Relaxed structures: Cmcm NbB(111) on Pmmn Cu3Sn(100)

4 cells of NbB(111) on 3 of Cu3Sn(100), with [11-2] along [010]; the film is strained by −1.6% and −3.9% in the plane and +1.2% along its normal. The learned potential PET-MAD placed the film on the substrate, for up to three pairs of terminations. DFT then relaxed up to 6 Å on each side of the interface, with the rest of the substrate held and the rest of the film rigid, and the same atoms of each slab alone.

The interface (48 B, 54 Cu, 48 Nb and 18 Sn atoms), relaxed in r2SCAN+rVV10:
168
Lattice="0 5.4595 0 -14.2699 0 0 0 0 38.4" pbc="T T F"
Sn -10.278 2.734 6.809
Sn -5.522 2.734 6.809
Sn -0.765 2.734 6.809
Cu -10.449 0.003 7.147
Cu -5.692 0.003 7.147
Cu -0.935 0.003 7.147
Cu -12.642 1.413 7.144
Cu -7.885 1.413 7.144
Cu -3.128 1.413 7.144
Cu -12.643 4.05 7.146
Cu -7.886 4.05 7.146
Cu -3.13 4.05 7.146
Sn -13.49 0.002 9.209
Sn -8.734 0.002 9.209
Sn -3.977 0.002 9.209
Cu -11.117 1.422 9.2
Cu -6.36 1.422 9.2
Cu -1.604 1.422 9.2
Cu -13.402 2.732 9.215
Cu -8.645 2.732 9.215
Cu -3.889 2.732 9.215
Cu -11.115 4.039 9.199
Cu -6.358 4.039 9.199
Cu -1.602 4.039 9.199
Cu -10.472 0 11.315
Cu -5.715 0 11.315
Cu -0.958 0 11.315
Cu -12.63 1.387 11.331
Cu -7.873 1.387 11.331
Cu -3.116 1.387 11.331
Cu -12.631 4.073 11.331
Cu -7.875 4.073 11.331
Cu -3.118 4.073 11.331
Sn -10.263 2.73 11.371
Sn -5.506 2.73 11.371
Sn -0.75 2.73 11.371
Sn -8.817 0.007 13.437
Sn -4.018 0.013 13.377
Cu -6.489 1.373 13.428
Cu -3.739 2.734 13.436
Cu -1.605 4.176 13.435
Cu -1.587 1.304 13.479
Cu -11.097 1.389 13.485
Cu -13.295 2.707 13.512
Cu -8.68 2.739 13.526
Cu -6.483 4.131 13.455
Sn -13.424 5.423 13.522
Cu -11.13 3.998 13.678
Cu -5.631 0.063 15.439
Sn -5.542 2.702 15.501
Sn -0.829 2.742 15.518
Cu -3.21 4.139 15.498
Cu -10.298 0.019 15.61
Cu -12.403 1.44 15.553
Cu -7.915 1.405 15.62
Cu -3.148 1.44 15.586
Cu -8.006 4.121 15.579
Cu -1.016 5.411 15.64
Cu -12.557 4.229 16.008
Sn -10.249 2.763 16.186
Cu -6.314 4.212 17.334
Sn -13.71 0.797 17.597
Sn -3.962 0.077 17.706
Cu -6.343 1.189 17.708
Cu -2.498 3.175 17.712
Sn -8.669 0.033 17.912
Cu -0.072 3.358 17.873
Cu -11.31 0.049 17.963
Cu -8.152 2.827 17.99
Cu -11.949 2.816 18.353
Cu -4.757 2.77 18.524
Cu -1.5 5.317 18.545
B -11.995 0.945 19.806
B -4.928 0.983 19.837
B -1.305 3.614 19.784
Nb -9.858 1.767 19.934
B -8.476 3.669 19.881
Nb -6.305 4.507 19.903
Nb -2.728 1.741 19.986
Nb -13.39 4.504 19.977
Nb -14.173 1.77 20.382
Nb -7.063 1.776 20.4
Nb -10.591 4.508 20.418
Nb -3.466 4.484 20.418
B -11.948 2.598 20.548
B -4.837 2.605 20.627
B -8.384 5.328 20.621
B -1.247 5.304 20.63
B -10.659 2.701 21.982
B -3.538 2.7 21.998
B -14.231 5.436 21.994
B -7.101 5.442 21.989
Nb -12.029 0.79 22.166
Nb -4.905 0.783 22.175
Nb -8.463 3.514 22.194
Nb -1.33 3.511 22.17
Nb -9.224 0.809 22.635
Nb -2.092 0.803 22.628
Nb -12.785 3.533 22.619
Nb -5.663 3.538 22.63
B -14.153 1.619 22.809
B -7.023 1.62 22.819
B -10.588 4.349 22.816
B -3.455 4.348 22.823
B -12.863 1.725 24.211
B -5.731 1.725 24.212
B -9.299 4.457 24.216
B -2.162 4.453 24.211
Nb -10.66 2.536 24.4
Nb -3.527 2.537 24.401
Nb -14.226 5.266 24.397
Nb -7.092 5.267 24.405
Nb -7.85 2.553 24.873
Nb -0.715 2.553 24.873
Nb -11.418 5.283 24.873
Nb -4.283 5.283 24.873
B -9.212 0.64 25.059
B -2.077 0.64 25.059
B -12.78 3.37 25.059
B -5.645 3.37 25.059
B -7.926 0.737 26.44
B -0.791 0.737 26.44
B -11.493 3.466 26.44
B -4.358 3.466 26.44
Nb -12.852 1.552 26.627
Nb -5.717 1.552 26.627
Nb -9.285 4.282 26.627
Nb -2.15 4.282 26.627
Nb -10.044 1.576 27.102
Nb -2.909 1.576 27.102
Nb -13.612 4.306 27.102
Nb -6.477 4.306 27.102
B -7.836 2.381 27.287
B -0.701 2.381 27.287
B -11.404 5.111 27.287
B -4.269 5.111 27.287
B -13.678 2.496 28.673
B -6.543 2.496 28.673
B -10.111 5.226 28.673
B -2.976 5.226 28.673
Nb -7.904 0.574 28.878
Nb -0.769 0.574 28.878
Nb -11.471 3.304 28.878
Nb -4.336 3.304 28.878
Nb -12.23 0.607 29.315
Nb -5.095 0.607 29.315
Nb -8.663 3.337 29.315
Nb -1.528 3.337 29.315
B -10.021 1.419 29.53
B -2.885 1.419 29.53
B -13.588 4.149 29.53
B -6.453 4.149 29.53
B -8.727 1.52 30.995
B -1.593 1.52 30.995
Nb -13.648 2.339 31.023
Nb -6.513 2.339 31.023
B -12.295 4.249 30.995
B -5.16 4.249 30.995
Nb -10.08 5.069 31.023
Nb -2.945 5.069 31.023
Nb -10.812 2.336 31.576
Nb -3.677 2.336 31.576
Nb -7.245 5.066 31.576
Nb -0.11 5.066 31.576
B -12.219 0.462 31.654
B -5.084 0.462 31.654
B -8.652 3.191 31.654
B -1.517 3.191 31.654

The strained slab of Cmcm NbB(111) alone (48 B and 48 Nb atoms), relaxed in r2SCAN+rVV10:
96
Lattice="0 5.4595 0 -14.2699 0 0 0 0 25.6" pbc="T T F"
B -12.069 0.981 6.906
B -4.934 0.981 6.906
B -8.501 3.711 6.906
B -1.366 3.711 6.906
Nb -9.887 1.828 6.978
Nb -2.752 1.828 6.978
Nb -13.454 4.558 6.978
Nb -6.319 4.558 6.978
Nb -14.207 1.833 7.525
Nb -7.072 1.833 7.525
B -11.993 2.647 7.523
B -4.858 2.647 7.523
Nb -10.64 4.563 7.525
Nb -3.505 4.563 7.525
B -8.425 5.377 7.523
B -1.29 5.377 7.523
B -14.247 0.009 9.026
B -7.112 0.009 9.026
B -10.679 2.739 9.026
B -3.544 2.739 9.026
Nb -12.047 0.825 9.229
Nb -4.912 0.825 9.229
Nb -8.479 3.555 9.229
Nb -1.344 3.555 9.229
Nb -9.232 0.846 9.669
Nb -2.098 0.846 9.669
Nb -12.8 3.576 9.669
Nb -5.665 3.576 9.669
B -14.166 1.655 9.882
B -7.031 1.655 9.882
B -10.598 4.385 9.882
B -3.463 4.385 9.882
B -12.873 1.767 11.265
B -5.739 1.767 11.265
B -9.306 4.496 11.265
B -2.171 4.496 11.265
Nb -10.665 2.57 11.448
Nb -3.53 2.57 11.448
Nb -14.233 5.3 11.448
Nb -7.098 5.3 11.448
Nb -7.858 2.589 11.924
Nb -0.723 2.589 11.924
Nb -11.425 5.318 11.924
Nb -4.29 5.318 11.924
B -9.22 0.675 12.111
B -2.085 0.675 12.111
B -12.787 3.405 12.111
B -5.652 3.405 12.111
B -7.934 0.772 13.492
B -0.799 0.772 13.492
B -11.501 3.502 13.492
B -4.366 3.502 13.492
Nb -12.86 1.588 13.679
Nb -5.725 1.588 13.679
Nb -9.293 4.317 13.679
Nb -2.158 4.317 13.679
Nb -10.052 1.612 14.153
Nb -2.917 1.612 14.153
Nb -13.619 4.341 14.153
Nb -6.484 4.341 14.153
B -7.844 2.416 14.339
B -0.709 2.416 14.339
B -11.412 5.146 14.339
B -4.277 5.146 14.339
B -13.686 2.532 15.725
B -6.551 2.532 15.725
B -10.118 5.262 15.725
B -2.983 5.262 15.725
Nb -7.911 0.61 15.929
Nb -0.776 0.61 15.929
Nb -11.479 3.34 15.929
Nb -4.344 3.34 15.929
Nb -12.238 0.642 16.367
Nb -5.103 0.642 16.367
Nb -8.671 3.372 16.367
Nb -1.536 3.372 16.367
B -10.028 1.455 16.582
B -2.893 1.455 16.582
B -13.596 4.184 16.582
B -6.461 4.184 16.582
B -8.735 1.555 18.047
B -1.6 1.555 18.047
B -12.303 4.285 18.047
B -5.168 4.285 18.047
Nb -13.655 2.375 18.074
Nb -6.52 2.375 18.074
Nb -10.088 5.105 18.074
Nb -2.953 5.105 18.074
Nb -10.82 2.372 18.628
Nb -3.685 2.372 18.628
Nb -7.252 5.102 18.628
Nb -0.117 5.102 18.628
B -12.227 0.497 18.705
B -5.092 0.497 18.705
B -8.66 3.227 18.705
B -1.525 3.227 18.705
